Relaxed structures from a DFT study of N on O's site in amorphous Ga-Zn oxide (Ga:Zn = 1:1)

They can include metastable forms and reference structures, such as a clean host or a free molecule. Learned potentials proposed many of the starting structures, and made any amorphous part.

A periodic cell (Ga36NO89Zn36, charge +1), relaxed in r2SCAN:
162
Lattice="12.6973 0 0 0 12.6973 0 0 0 12.6973" pbc="T T T"
O 5.45 1.035 0.15
O 8.075 1.014 0.071
O 0.357 7.181 0.2
Zn 6.949 7.336 0.177
Zn 6.724 2.461 0.486
Ga 1.297 5.654 0.543
Zn 3.681 1.124 0.818
O 2.961 12.012 0.9
O 7.286 11.298 0.987
Zn 12.045 8.656 1.164
O 10.355 12.435 1.327
Zn 9.724 4.394 1.523
O 5.799 6.199 1.538
O 7.908 8.435 1.482
Ga 8.501 12.652 1.527
Ga 11.317 1.433 1.597
Zn 1.245 11.69 1.647
O 3.093 7.95 1.741
O 0.433 1.468 1.936
O 0.594 9.884 2.024
O 7.116 3.366 2.155
Ga 6.939 9.839 2.152
Zn 1.73 2.882 2.31
N 1.325 4.819 2.276
O 8.622 5.725 2.335
O 10.32 2.832 2.392
O 10.846 7.594 2.366
O 12.53 4.917 2.532
O 3.323 1.858 2.585
Ga 6.872 5.131 2.612
Ga 9.029 7.508 2.609
Zn 4.69 7.391 2.739
Ga 1.846 8.803 2.78
O 7.91 0.71 3.073
O 5.551 9.081 3.095
Ga 11.945 6.513 3.37
O 4.856 11.912 3.428
O 7.918 10.608 3.504
O 0.906 7.364 3.551
Ga 7.377 2.364 3.683
Ga 2.023 5.851 3.727
O 1.824 12.287 3.698
Ga 3.575 0.486 3.796
O 11.213 0.807 3.804
Zn 0.441 0.971 3.87
Zn 6.686 12.141 3.897
Ga 10.36 2.431 4.205
O 3.721 6.329 4.154
O 2.547 9.647 4.286
Zn 4.451 10.194 4.268
O 6.381 5.223 4.355
O 8.504 7.867 4.403
O 8.718 2.963 4.813
O 6.006 2.231 4.881
Ga 1.463 10.958 4.945
Zn 10.693 11.955 4.869
Ga 8.26 9.677 5.01
O 1.447 2.105 5.051
O 11.283 6.358 5.058
O 1.193 5.177 5.21
O 12.393 10.915 5.257
O 9.955 10.209 5.437
O 11.465 3.273 5.481
Zn 7.246 6.512 5.456
O 3.861 0.566 5.635
Zn 5.614 3.943 5.626
Ga 0.604 3.554 5.74
Zn 9.883 7.411 5.842
O 6.934 11.872 5.775
Ga 3.905 6.427 6.002
O 9.771 0.495 6.098
Zn 5.675 0.703 6.175
Zn 0.385 6.699 6.204
O 5.56 7.212 6.349
O 4.532 9.955 6.308
Zn 2.28 1.113 6.523
Zn 10.548 4.856 6.48
O 8.808 5.93 6.515
Ga 11.489 9.738 6.458
Zn 8.048 2.846 6.687
O 2.386 7.12 6.707
O 7.579 9.128 6.689
O 1.857 11.61 6.776
Zn 10.967 1.732 6.92
O 4.163 4.729 6.873
Ga 8.254 12.529 6.85
O 12.633 8.41 7.036
Ga 5.787 8.882 7.107
O 6.753 4.168 7.35
O 12.628 0.976 7.488
O 7.165 1.248 7.486
O 9.828 3.213 7.536
O 10.125 8.425 7.532
Ga 3.383 10.73 7.508
O 0.942 3.649 7.55
O 11.739 5.939 7.732
O 11.414 10.973 7.835
Ga 0.264 11.912 7.832
Ga 8.783 9.561 8.107
Zn 2.863 3.666 8.218
Zn 8.05 5.621 8.208
O 8.513 11.368 8.212
O 2.672 1.633 8.382
Ga 5.402 4.948 8.355
Ga 2.323 7.718 8.408
Ga 11.597 7.666 8.569
O 2.538 9.519 8.597
O 4.436 11.813 8.57
Zn 0.627 2.158 8.844
Zn 0.118 4.937 8.97
O 5.868 9.114 8.979
O 6.435 6.291 9.071
O 3.812 6.965 9.271
Zn 7.061 1.213 9.448
Ga 9.744 3.298 9.36
Ga 3.738 0.568 9.458
O 1.109 6.806 9.529
O 4.317 4.179 9.623
O 0.515 11.626 9.675
O 8.824 4.824 9.761
Zn 11.225 10.611 9.755
Zn 5.644 10.854 9.836
O 8.856 1.824 9.949
O 1.723 4.162 9.911
Ga 5.433 7.564 9.936
O 12.318 9.001 9.864
O 9.251 9.607 9.915
O 5.202 1.567 9.963
O 11.481 3.621 9.965
Zn 1.383 9.857 10.123
Zn 8.714 11.496 10.173
O 10.863 6.965 10.341
Zn 2.783 5.729 10.354
O 7.003 12.182 10.518
O 0.66 1.721 10.729
O 2.811 12.48 10.887
Ga 4.762 2.981 11.037
O 10.392 11.992 11.025
Ga 9.547 5.851 11.075
Zn 12.652 7.468 11.084
Ga 0.955 12.679 11.135
Ga 1.681 3.095 11.398
Zn 9.728 8.568 11.465
Zn 9.603 1.144 11.566
O 2.524 9.541 11.656
Ga 11.548 3.576 11.825
O 8.471 7.139 11.755
O 5.269 7.435 11.782
O 5.168 10.87 11.761
O 3.256 2.628 12.112
O 5.872 3.919 12.128
Ga 3.401 11.104 12.098
O 2.944 5.93 12.318
Ga 6.362 12.254 12.307
O 0.522 4.13 12.404
O 10.23 4.741 12.406
O 11.062 1.968 12.515
Zn 3.307 8.002 12.516
Zn 4.881 5.487 12.626
Ga 11.108 11.389 12.642
O 0.177 11.934 12.611
O 10.852 9.585 12.653

A periodic cell (Ga36NO89Zn36, charge +1), relaxed in HSE06:
162
Lattice="12.6973 0 0 0 12.6973 0 0 0 12.6973" pbc="T T T"
O 8.07 1.008 0.072
O 5.454 1.02 0.162
O 0.357 7.176 0.191
Zn 6.958 7.342 0.173
Zn 6.712 2.458 0.488
Ga 1.301 5.658 0.542
Zn 3.687 1.121 0.824
O 2.957 12.01 0.888
O 7.286 11.294 0.996
Zn 12.038 8.649 1.159
O 10.349 12.447 1.321
Zn 9.731 4.399 1.518
O 5.806 6.195 1.535
O 7.908 8.433 1.496
Ga 8.496 12.654 1.524
Ga 11.312 1.445 1.595
Zn 1.253 11.657 1.632
O 3.088 7.951 1.745
O 0.418 1.494 1.943
O 0.596 9.866 2.028
O 7.109 3.364 2.16
Ga 6.942 9.835 2.16
Zn 1.728 2.893 2.31
N 1.31 4.835 2.278
O 8.62 5.723 2.329
O 10.325 2.839 2.396
O 10.848 7.584 2.373
O 12.548 4.934 2.536
O 3.317 1.86 2.587
Ga 6.875 5.128 2.606
Ga 9.033 7.499 2.608
Zn 4.689 7.386 2.733
Ga 1.845 8.794 2.79
O 7.897 0.708 3.063
O 5.54 9.085 3.076
Ga 11.953 6.518 3.378
O 4.847 11.921 3.442
O 7.902 10.595 3.525
O 0.911 7.36 3.565
Ga 7.381 2.36 3.682
Ga 2.022 5.846 3.732
O 1.823 12.288 3.7
Ga 3.568 0.493 3.799
O 11.206 0.81 3.81
Zn 0.437 0.969 3.86
Zn 6.685 12.139 3.901
Ga 10.365 2.434 4.203
O 3.717 6.323 4.157
O 6.384 5.236 4.343
O 2.54 9.655 4.285
Zn 4.446 10.196 4.261
O 8.515 7.854 4.401
O 8.722 2.946 4.81
O 6.015 2.246 4.88
Ga 1.465 10.965 4.945
Zn 10.693 11.955 4.877
Ga 8.284 9.652 5.004
O 1.425 2.101 5.058
O 11.288 6.355 5.058
O 1.19 5.166 5.206
O 12.4 10.919 5.26
O 9.973 10.186 5.426
O 11.461 3.27 5.486
Zn 7.251 6.506 5.46
O 3.856 0.598 5.629
Zn 5.613 3.959 5.611
Ga 0.597 3.551 5.746
Zn 9.89 7.399 5.849
O 6.916 11.909 5.782
Ga 3.909 6.435 6
O 9.766 0.483 6.108
Zn 5.672 0.728 6.171
Zn 0.385 6.694 6.202
O 5.561 7.224 6.344
O 4.533 9.955 6.315
Zn 2.274 1.112 6.521
Zn 10.547 4.853 6.489
O 8.809 5.929 6.526
Ga 11.503 9.741 6.455
Zn 8.051 2.85 6.69
O 2.391 7.113 6.71
O 7.584 9.145 6.685
O 1.858 11.605 6.779
Zn 10.96 1.725 6.919
O 4.168 4.739 6.866
Ga 8.24 12.54 6.854
O 12.629 8.407 7.03
Ga 5.794 8.889 7.104
O 6.751 4.175 7.341
O 12.62 0.97 7.503
O 7.17 1.259 7.501
O 9.83 3.21 7.549
O 10.131 8.428 7.529
Ga 3.38 10.72 7.511
O 0.945 3.646 7.551
O 11.742 5.945 7.733
O 11.426 10.968 7.832
Ga 0.267 11.913 7.835
Ga 8.801 9.574 8.09
Zn 2.866 3.663 8.219
Zn 8.044 5.613 8.219
O 8.52 11.372 8.202
Ga 5.401 4.946 8.344
O 2.677 1.628 8.382
Ga 2.324 7.709 8.406
Ga 11.6 7.671 8.563
O 2.529 9.508 8.585
O 4.417 11.801 8.584
Zn 0.644 2.15 8.842
Zn 0.117 4.931 8.967
O 5.86 9.108 8.975
O 6.423 6.289 9.061
O 3.805 6.966 9.279
Ga 9.744 3.301 9.368
Ga 3.735 0.564 9.461
Zn 7.061 1.215 9.46
O 1.112 6.798 9.527
O 4.323 4.172 9.609
O 0.514 11.626 9.676
O 8.835 4.83 9.768
Zn 11.232 10.61 9.751
Zn 5.642 10.85 9.84
O 1.73 4.153 9.909
Ga 5.428 7.559 9.929
O 12.322 8.995 9.859
O 9.255 9.612 9.898
O 5.193 1.562 9.971
O 8.853 1.84 9.966
O 11.478 3.628 9.973
Zn 1.387 9.857 10.116
Zn 8.715 11.494 10.162
O 10.86 6.97 10.335
Zn 2.773 5.73 10.356
O 7.007 12.175 10.525
O 0.663 1.718 10.731
O 2.8 12.476 10.883
Ga 4.752 2.982 11.028
O 10.387 11.988 11.029
Ga 9.555 5.855 11.079
Zn 12.649 7.455 11.073
Ga 0.949 12.678 11.136
Ga 1.679 3.093 11.394
Zn 9.736 8.573 11.445
Zn 9.603 1.144 11.573
O 2.531 9.547 11.653
Ga 11.554 3.581 11.827
O 8.488 7.141 11.765
O 5.278 7.433 11.774
O 5.167 10.875 11.762
O 3.253 2.624 12.1
O 5.859 3.911 12.122
Ga 3.402 11.109 12.09
O 2.944 5.931 12.319
Ga 6.365 12.247 12.311
O 0.529 4.133 12.398
O 10.241 4.748 12.404
O 11.058 1.982 12.519
Zn 3.308 8.007 12.521
Zn 4.885 5.488 12.627
Ga 11.103 11.393 12.645
O 0.169 11.938 12.609
O 10.852 9.592 12.651

A periodic cell (Ga36NO89Zn36, net moment 1 μB), relaxed in r2SCAN:
162
Lattice="12.6973 0 0 0 12.6973 0 0 0 12.6973" pbc="T T T"
O 8.069 1.036 0.076
O 5.456 1.054 0.129
Zn 7.048 7.262 0.129
O 0.45 7.279 0.231
Zn 6.733 2.506 0.453
Zn 3.696 1.071 0.789
Ga 0.614 5.529 0.898
O 7.259 11.308 0.932
O 2.973 11.965 0.939
Zn 12.035 8.801 1.228
O 7.922 8.494 1.375
O 10.343 12.438 1.368
O 5.856 6.221 1.523
Ga 8.479 12.643 1.515
Ga 11.331 1.431 1.583
Zn 10.092 4.647 1.57
Zn 1.237 11.756 1.686
O 3.093 8.109 1.812
O 0.467 1.443 1.955
O 7.078 3.384 2.146
O 11.863 5.392 2.089
Ga 6.927 9.851 2.115
O 0.608 9.955 2.113
N 1.805 4.7 2.152
Zn 1.864 2.794 2.264
O 10.385 2.857 2.344
O 8.702 5.822 2.332
O 10.766 8.006 2.515
O 3.413 1.756 2.596
Ga 6.96 5.165 2.572
Ga 8.972 7.646 2.638
Zn 4.7 7.395 2.655
Ga 1.831 8.843 2.887
O 7.887 0.711 3.058
O 5.587 9.071 3.11
Ga 11.789 6.721 3.353
O 0.876 7.315 3.446
O 7.999 10.617 3.385
O 4.902 11.858 3.522
Ga 7.395 2.382 3.637
Ga 2.035 5.824 3.649
Ga 3.606 0.42 3.831
O 11.236 0.816 3.834
O 1.841 12.292 3.757
Zn 0.459 0.995 3.91
Zn 6.741 12.113 3.911
Ga 10.402 2.473 4.147
O 3.703 6.377 4.117
O 6.436 5.229 4.318
Zn 4.464 10.119 4.311
O 8.401 7.987 4.413
O 2.529 9.647 4.407
O 8.751 2.944 4.764
O 6.076 2.217 4.906
Zn 10.689 11.946 4.863
Ga 1.45 10.984 5.016
O 1.469 2.098 5.11
O 1.117 5.166 5.088
O 11.236 6.483 5.055
Ga 8.172 9.864 5.072
O 12.382 10.943 5.309
Zn 7.217 6.609 5.384
O 11.484 3.296 5.46
O 9.946 10.201 5.464
Zn 5.652 3.978 5.575
O 3.881 0.543 5.681
O 7.195 11.522 5.71
Ga 0.627 3.566 5.771
Zn 9.791 7.509 5.838
Ga 3.895 6.433 5.953
O 9.762 0.46 6.126
Zn 0.372 6.707 6.146
Zn 5.647 0.778 6.22
O 5.526 7.257 6.269
Zn 10.527 4.896 6.407
O 8.79 5.934 6.435
O 4.558 9.986 6.352
Ga 11.464 9.752 6.503
Zn 2.293 1.123 6.586
Zn 8.029 2.748 6.61
O 2.362 7.103 6.663
O 4.185 4.732 6.789
O 7.607 9.013 6.761
O 1.845 11.654 6.832
Zn 10.951 1.749 6.871
Ga 8.309 12.39 6.883
O 12.646 8.433 7.028
Ga 5.798 8.865 7.123
O 6.75 4.041 7.348
O 7.138 1.084 7.42
O 12.584 1.021 7.543
O 9.775 3.205 7.463
Ga 3.379 10.749 7.533
O 0.967 3.68 7.574
O 11.795 5.91 7.62
O 10.144 8.404 7.598
O 11.406 10.987 7.879
Ga 0.233 11.962 7.882
Zn 8.051 5.545 8.114
Ga 8.74 9.444 8.208
Zn 2.814 3.647 8.315
Ga 5.383 4.903 8.286
O 8.534 11.273 8.277
O 2.633 1.616 8.442
Ga 2.357 7.727 8.359
Ga 11.665 7.621 8.542
O 2.527 9.53 8.605
O 4.424 11.824 8.603
Zn 0.479 2.242 8.918
O 6.437 6.273 8.894
Zn 0.08 5.011 9.006
O 5.87 9.095 8.987
O 3.837 6.941 9.196
Ga 9.691 3.267 9.283
Zn 7.006 1.165 9.417
Ga 3.707 0.562 9.513
O 1.116 6.888 9.481
O 4.302 4.15 9.571
O 8.855 4.833 9.697
O 0.485 11.66 9.718
O 11.475 3.435 9.848
Zn 11.169 10.592 9.78
O 8.79 1.804 9.889
Ga 5.476 7.492 9.883
O 12.236 8.984 9.896
Zn 5.582 10.8 9.863
O 5.184 1.571 9.968
O 1.672 4.253 9.97
O 9.178 9.522 10.028
Zn 1.31 9.853 10.096
O 11.143 6.613 10.2
Zn 8.651 11.423 10.232
Zn 2.767 5.833 10.399
O 6.953 12.154 10.515
O 0.711 1.784 10.798
O 2.804 12.446 10.938
Ga 4.76 3.008 11.035
Ga 9.679 5.81 11.006
O 10.339 11.982 11.018
Zn 12.653 7.459 11.096
Ga 0.965 0.029 11.161
Zn 9.526 1.143 11.524
Ga 1.696 3.213 11.472
Ga 11.507 3.409 11.72
O 5.534 7.295 11.666
Zn 9.573 8.701 11.734
O 2.344 9.52 11.698
O 8.69 7.069 11.832
O 5.103 10.85 11.77
O 3.257 2.619 12.114
O 5.865 3.951 12.11
Ga 3.332 11.006 12.139
O 10.222 4.597 12.298
O 2.96 5.969 12.294
Ga 6.297 12.242 12.292
O 0.379 4.088 12.433
O 11.075 1.816 12.461
Zn 4.854 5.586 12.571
Ga 11.106 11.484 12.642
O 0.178 11.982 12.638
Zn 2.569 7.851 12.683
O 10.877 9.676 12.666

A periodic cell (Ga36NO89Zn36, net moment 1 μB), relaxed in HSE06:
162
Lattice="12.6973 0 0 0 12.6973 0 0 0 12.6973" pbc="T T T"
O 5.463 1.041 0.136
O 8.069 1.036 0.075
Zn 7.068 7.26 0.123
O 0.444 7.27 0.226
Zn 6.727 2.505 0.454
Zn 3.71 1.064 0.8
Ga 0.599 5.531 0.902
O 7.26 11.308 0.935
O 2.971 11.962 0.931
Zn 12.02 8.802 1.234
O 7.919 8.489 1.385
O 10.338 12.452 1.361
O 5.86 6.219 1.52
Ga 8.475 12.648 1.508
Ga 11.328 1.443 1.58
Zn 10.091 4.652 1.57
Zn 1.244 11.726 1.676
O 3.076 8.104 1.825
O 0.453 1.473 1.964
O 11.861 5.397 2.095
Ga 6.929 9.847 2.114
O 0.605 9.941 2.121
O 7.073 3.385 2.151
N 1.804 4.715 2.154
Zn 1.87 2.796 2.27
O 10.386 2.86 2.35
O 8.696 5.825 2.331
O 10.761 7.997 2.521
O 3.415 1.756 2.602
Ga 6.959 5.165 2.568
Zn 4.697 7.397 2.644
Ga 8.969 7.644 2.642
Ga 1.822 8.835 2.902
O 7.876 0.71 3.046
O 5.572 9.083 3.086
Ga 11.786 6.719 3.359
O 7.993 10.607 3.386
O 0.869 7.311 3.463
O 4.898 11.871 3.544
Ga 7.399 2.378 3.634
Ga 2.032 5.829 3.661
Ga 3.602 0.428 3.841
O 11.233 0.818 3.84
O 1.841 12.296 3.765
Zn 0.456 0.994 3.902
Zn 6.745 12.104 3.902
Ga 10.406 2.472 4.146
O 3.699 6.375 4.118
O 6.439 5.241 4.311
Zn 4.459 10.124 4.304
O 8.4 7.99 4.414
O 2.521 9.656 4.407
O 8.753 2.926 4.761
O 6.086 2.224 4.904
Zn 10.692 11.944 4.869
Ga 1.451 10.992 5.02
O 1.45 2.098 5.118
O 1.11 5.157 5.086
O 11.229 6.481 5.053
Ga 8.182 9.868 5.073
O 12.387 10.94 5.306
Zn 7.219 6.614 5.385
O 11.479 3.294 5.464
O 9.956 10.187 5.464
Zn 5.655 3.988 5.56
O 3.878 0.572 5.682
O 7.211 11.525 5.702
Ga 0.619 3.566 5.778
Zn 9.788 7.508 5.839
Ga 3.902 6.441 5.95
O 9.765 0.454 6.13
Zn 0.369 6.707 6.145
Zn 5.647 0.798 6.216
O 5.525 7.274 6.261
Zn 10.523 4.9 6.409
O 8.787 5.938 6.444
O 4.558 9.994 6.357
Ga 11.476 9.755 6.501
Zn 2.288 1.125 6.588
Zn 8.032 2.747 6.609
O 2.369 7.1 6.662
O 4.197 4.745 6.773
O 7.608 9.028 6.764
O 1.843 11.649 6.836
Zn 10.947 1.746 6.87
Ga 8.308 12.394 6.879
O 12.641 8.43 7.024
Ga 5.801 8.874 7.121
O 6.747 4.035 7.342
O 7.14 1.079 7.423
O 9.773 3.202 7.473
Ga 3.375 10.741 7.537
O 12.574 1.016 7.562
O 0.965 3.674 7.578
O 11.797 5.915 7.62
O 10.148 8.406 7.596
O 11.422 10.981 7.877
Ga 0.238 11.965 7.892
Zn 8.043 5.531 8.121
Ga 8.757 9.457 8.192
Zn 2.807 3.627 8.333
Ga 5.379 4.895 8.271
O 8.551 11.28 8.267
O 2.633 1.606 8.446
Ga 2.361 7.717 8.355
Ga 11.663 7.625 8.535
O 2.518 9.519 8.594
O 4.406 11.812 8.617
Zn 0.469 2.242 8.927
O 6.424 6.265 8.876
Zn 0.085 5.012 9
O 5.857 9.089 8.982
O 3.836 6.939 9.195
Ga 9.69 3.267 9.289
Zn 7.006 1.162 9.423
Ga 3.704 0.556 9.52
O 1.125 6.883 9.48
O 4.308 4.136 9.554
O 8.865 4.835 9.701
O 0.488 11.659 9.722
Zn 11.179 10.592 9.777
O 8.787 1.814 9.9
O 11.472 3.435 9.855
Ga 5.477 7.483 9.871
O 12.24 8.978 9.892
Zn 5.579 10.793 9.868
O 5.177 1.564 9.972
O 1.674 4.245 9.974
O 9.178 9.528 10.012
Zn 1.315 9.849 10.092
O 11.141 6.617 10.192
Zn 8.655 11.427 10.218
Zn 2.762 5.835 10.398
O 6.955 12.145 10.519
O 0.713 1.78 10.806
O 2.798 12.443 10.938
Ga 4.754 3.006 11.028
Ga 9.688 5.81 11.006
O 10.337 11.978 11.023
Zn 12.653 7.448 11.088
Ga 0.964 0.026 11.165
Zn 9.527 1.144 11.53
Ga 1.695 3.208 11.473
O 5.565 7.288 11.648
Ga 11.513 3.415 11.722
Zn 9.586 8.708 11.707
O 2.347 9.524 11.699
O 8.718 7.072 11.841
O 5.1 10.851 11.772
O 3.256 2.616 12.105
O 5.86 3.94 12.099
Ga 3.333 11.007 12.136
O 10.234 4.603 12.296
O 2.979 5.981 12.282
Ga 6.299 12.234 12.293
O 0.386 4.092 12.432
O 11.073 1.829 12.464
Zn 4.87 5.592 12.562
Ga 11.103 11.489 12.645
O 0.172 11.99 12.641
Zn 2.564 7.852 12.695
O 10.878 9.684 12.666

A periodic cell (Ga36NO89Zn36, charge -1), relaxed in r2SCAN:
162
Lattice="12.6973 0 0 0 12.6973 0 0 0 12.6973" pbc="T T T"
Zn 2.522 7.796 0.012
O 5.411 1.03 0.148
O 8.043 1.002 0.112
Zn 7.078 7.312 0.107
O 0.442 7.201 0.27
Zn 6.704 2.469 0.487
Zn 3.615 1.002 0.741
O 2.875 11.931 0.938
Ga 0.618 5.426 1.027
O 7.184 11.278 0.964
Zn 12.011 8.732 1.228
O 10.287 12.316 1.345
Ga 11.299 1.291 1.511
O 5.831 6.224 1.543
O 7.85 8.465 1.455
Ga 8.434 12.576 1.536
Zn 10.083 4.614 1.56
Zn 1.053 11.821 1.571
O 0.38 1.001 1.817
O 3.083 8.22 1.797
N 2.051 4.906 2.09
O 11.796 5.391 2.131
O 0.528 9.997 2.094
O 7.05 3.375 2.169
Ga 6.881 9.832 2.169
O 10.443 2.776 2.279
Zn 2.65 3.25 2.385
O 8.704 5.779 2.382
O 3.574 1.726 2.587
Ga 6.943 5.171 2.576
Ga 8.963 7.615 2.634
O 10.745 8.017 2.564
Zn 4.643 7.391 2.651
Ga 1.78 8.907 2.856
O 7.89 0.695 3.075
O 5.55 9.052 3.16
Ga 11.771 6.725 3.383
O 7.984 10.623 3.396
O 0.833 7.385 3.458
Ga 7.465 2.385 3.643
Ga 2.017 5.897 3.629
O 4.934 11.855 3.595
Zn 0.587 1.136 3.736
Ga 3.659 0.429 3.89
O 11.325 0.847 3.942
O 1.923 12.37 3.853
Zn 6.769 12.117 3.999
Ga 10.488 2.498 4.102
O 3.678 6.47 4.169
O 6.425 5.246 4.329
Zn 4.418 10.105 4.311
O 8.409 7.985 4.425
O 2.48 9.671 4.401
O 8.838 2.962 4.733
Zn 10.736 11.998 4.93
O 6.224 2.248 5.001
Ga 1.483 11.05 5.034
O 1.524 2.186 5.051
O 1.133 5.255 5.122
O 11.245 6.501 5.105
Ga 8.217 9.865 5.075
O 11.512 3.362 5.447
Zn 7.204 6.638 5.386
O 10.018 10.193 5.395
Zn 5.687 4.007 5.602
O 12.454 11.095 5.571
O 3.94 0.705 5.713
Ga 0.658 3.628 5.728
O 7.273 11.487 5.763
Zn 9.781 7.512 5.857
Ga 3.865 6.449 5.987
O 9.76 0.458 6.199
Zn 0.362 6.757 6.175
Zn 5.676 0.838 6.31
O 5.514 7.238 6.307
O 4.544 9.999 6.345
Zn 10.523 4.914 6.419
O 8.777 5.944 6.449
Zn 2.275 1.167 6.554
Zn 8.045 2.719 6.579
Ga 11.407 9.75 6.576
O 2.343 7.121 6.718
O 7.595 8.978 6.746
Zn 10.98 1.79 6.812
O 4.188 4.733 6.811
O 1.944 11.71 6.825
Ga 8.346 12.348 6.982
O 12.635 8.466 7.078
Ga 5.778 8.87 7.101
O 12.632 1.052 7.441
O 6.77 4.026 7.374
O 7.171 1.055 7.481
O 9.779 3.211 7.454
O 0.995 3.69 7.549
O 10.139 8.435 7.621
Ga 3.398 10.755 7.561
O 11.741 5.933 7.712
Ga 0.203 11.952 7.662
O 11.325 11.052 7.884
Zn 8.062 5.54 8.133
Ga 8.652 9.351 8.249
Zn 2.848 3.651 8.29
Ga 5.405 4.901 8.297
O 8.557 11.194 8.35
O 2.642 1.635 8.44
Ga 2.326 7.754 8.405
Ga 11.671 7.652 8.607
O 2.508 9.556 8.62
O 4.443 11.839 8.617
Zn 0.533 2.204 8.877
Zn 0.131 4.968 8.948
O 6.444 6.275 8.911
O 5.784 9.109 8.956
O 3.825 6.956 9.186
Ga 9.706 3.245 9.277
Ga 3.697 0.565 9.522
Zn 7.016 1.126 9.47
O 1.016 6.932 9.481
O 4.316 4.153 9.582
O 0.503 11.727 9.56
O 8.877 4.817 9.7
O 11.488 3.438 9.835
Zn 11.308 10.811 9.775
O 8.793 1.798 9.898
Ga 5.474 7.509 9.879
O 12.184 9.073 9.932
Zn 5.551 10.784 9.891
O 5.181 1.565 9.982
O 1.681 4.255 9.969
O 8.676 9.227 10.078
Zn 1.281 9.907 10.094
O 10.947 6.871 10.348
Zn 8.532 11.15 10.329
Zn 2.823 5.793 10.361
O 6.934 12.125 10.56
O 0.706 1.8 10.779
O 2.774 12.433 10.93
O 10.205 11.847 11.025
Ga 0.927 0.026 11.079
Ga 4.763 3.004 11.052
Ga 9.646 5.714 11.087
Zn 12.655 7.49 11.147
Zn 9.788 8.455 11.437
Zn 9.463 1.052 11.514
Ga 1.692 3.229 11.493
Ga 11.533 3.298 11.709
O 5.581 7.311 11.654
O 2.3 9.479 11.679
O 5.038 10.834 11.784
O 3.251 2.601 12.111
O 5.867 3.93 12.136
O 8.789 6.938 12.075
O 3.035 6.002 12.205
Ga 3.262 10.964 12.153
O 10.217 4.448 12.296
Ga 6.239 12.21 12.32
O 11.066 1.682 12.387
O 0.108 11.785 12.405
O 0.361 4.039 12.47
Zn 4.877 5.604 12.59
O 10.838 9.526 12.626
Ga 11.036 11.328 12.621
